Relaxed structures: Fm-3m BaO(100) on P-4m2 Ga2AsP(001) [zincblende (100)]

2 cells of BaO(100) on 2 of Ga2AsP(001), with [010] along [110]; the film is strained by +0.3% and +0.3% in the plane and +0.1% along its normal. The learned potential PET-MAD placed the film on the substrate, for up to three pairs of terminations. DFT then relaxed up to 6 Å on each side of the interface, with the rest of the substrate held and the rest of the film rigid, and the same atoms of each slab alone.

The interface (8 As, 14 Ba, 16 Ga, 14 O and 8 P atoms), relaxed in r2SCAN+rVV10:
60
Lattice="3.9122 3.9122 0 -3.9122 3.9122 0 0 0 53.76" pbc="T T F"
Ga -1.956 3.915 7.292
As 0.32 3.918 7.405
As 3.59 3.916 7.411
Ga -0.001 1.961 8.934
Ga 0.001 5.872 8.937
P -1.954 1.963 10.31
P -1.957 5.862 10.311
Ga -1.956 3.912 11.641
Ga 1.956 3.912 11.641
As 0 0 13.08
As 0 3.912 13.08
Ga 0 1.956 14.519
Ga 0 5.868 14.519
P -1.956 1.956 15.861
P 1.956 1.956 15.861
Ga -1.956 3.912 17.202
Ga 1.956 3.912 17.202
As 0 0 18.642
As 0 3.912 18.642
Ga 0 1.956 20.081
Ga 0 5.868 20.081
P -1.956 1.956 21.422
P 1.956 1.956 21.422
Ga -1.954 3.912 22.765
Ga 1.954 3.912 22.76
As 0.003 3.911 24.199
As 3.909 3.911 24.191
Ga -0.003 1.95 25.633
Ga -0.002 5.872 25.633
P -1.957 2.137 27.032
P -1.957 5.684 27.031
Ga 1.923 3.91 27.772
O 1.879 3.909 29.675
Ba -0.035 1.932 29.881
Ba -0.037 5.883 29.882
O -2.393 3.907 30.303
O -0.043 2.018 32.658
Ba -2.014 3.906 32.731
Ba 1.914 3.905 32.696
O -0.049 5.801 32.659
Ba -0.07 1.949 35.456
O -2.026 3.906 35.456
O 1.886 3.906 35.456
Ba -0.07 5.862 35.456
O -0.07 1.949 38.216
Ba -2.026 3.906 38.216
Ba 1.886 3.906 38.216
O -0.07 5.862 38.216
Ba -0.07 1.949 40.975
O -2.026 3.906 40.975
O 1.886 3.906 40.975
Ba -0.07 5.862 40.975
Ba -2.023 3.909 43.748
Ba 1.889 3.909 43.748
O -0.079 1.953 43.806
O -0.079 5.865 43.806
O -2.032 3.897 46.336
O 1.881 3.897 46.336
Ba -0.071 1.948 46.472
Ba -0.071 5.861 46.472

The strained slab of Fm-3m BaO(100) alone (14 Ba and 14 O atoms), relaxed in r2SCAN+rVV10:
28
Lattice="3.9122 3.9122 0 -3.9122 3.9122 0 0 0 30.24" pbc="T T F"
Ba -0.07 1.943 6.87
Ba -0.07 5.855 6.87
O -2.028 3.897 7.005
O 1.884 3.897 7.005
O -0.07 1.944 9.513
O -0.07 5.856 9.513
Ba -2.025 3.899 9.591
Ba 1.887 3.899 9.591
Ba -0.068 1.943 12.36
O -2.024 3.899 12.36
O 1.888 3.899 12.36
Ba -0.068 5.855 12.36
O -0.068 1.943 15.12
Ba -2.024 3.899 15.12
Ba 1.888 3.899 15.12
O -0.068 5.855 15.12
Ba -0.068 1.943 17.879
O -2.024 3.899 17.879
O 1.888 3.899 17.879
Ba -0.068 5.855 17.879
O -0.077 1.947 20.71
Ba -2.021 3.903 20.653
Ba 1.891 3.903 20.653
O -0.077 5.859 20.71
O -2.03 3.89 23.24
O 1.883 3.89 23.24
Ba -0.069 1.942 23.376
Ba -0.069 5.854 23.376

The interface (8 As, 14 Ba, 16 Ga, 14 O and 8 P atoms), relaxed in r2SCAN+rVV10:
60
Lattice="3.9122 3.9122 0 -3.9122 3.9122 0 0 0 53.76" pbc="T T F"
Ga -0.003 5.868 7.268
P -1.734 1.958 7.382
P 1.727 1.96 7.385
Ga -1.958 3.914 8.811
Ga 1.952 3.914 8.814
As -0.003 0.003 10.274
As -0.002 3.91 10.275
Ga 0 1.956 11.698
Ga 0 5.868 11.698
P -1.956 1.956 13.04
P 1.956 1.956 13.04
Ga -1.956 3.912 14.382
Ga 1.956 3.912 14.382
As 0 0 15.821
As 0 3.912 15.821
Ga 0 1.956 17.26
Ga 0 5.868 17.26
P -1.956 1.956 18.601
P 1.956 1.956 18.601
Ga -1.956 3.912 19.943
Ga 1.956 3.912 19.943
As 0 0 21.382
As 0 3.912 21.382
Ga -0.003 1.956 22.81
Ga 0.002 5.868 22.823
P 1.945 1.956 24.149
P -1.947 1.956 24.157
Ga -1.96 3.917 25.494
Ga 1.952 3.907 25.494
As -0.002 4.182 26.994
As -0.002 7.553 26.993
Ga -0.038 1.955 27.769
O -0.077 1.954 29.682
Ba -1.993 3.93 29.898
Ba 1.92 3.89 29.898
O -0.422 5.866 30.315
Ba -0.046 1.953 32.714
O -2.003 3.848 32.677
O 1.91 3.972 32.677
Ba -0.059 5.865 32.748
O -0.073 1.952 35.474
Ba -2.029 3.909 35.474
Ba 1.883 3.909 35.474
O -0.073 5.865 35.474
Ba -0.073 1.952 38.233
O -2.029 3.909 38.233
O 1.883 3.909 38.233
Ba -0.073 5.865 38.233
O -0.073 1.952 40.993
Ba -2.029 3.909 40.993
Ba 1.883 3.909 40.993
O -0.073 5.865 40.993
Ba -0.069 1.956 43.766
O -2.037 3.912 43.823
O 1.875 3.912 43.823
Ba -0.07 5.869 43.766
O -0.078 1.944 46.354
O -0.078 5.856 46.354
Ba -2.03 3.908 46.489
Ba 1.883 3.908 46.489
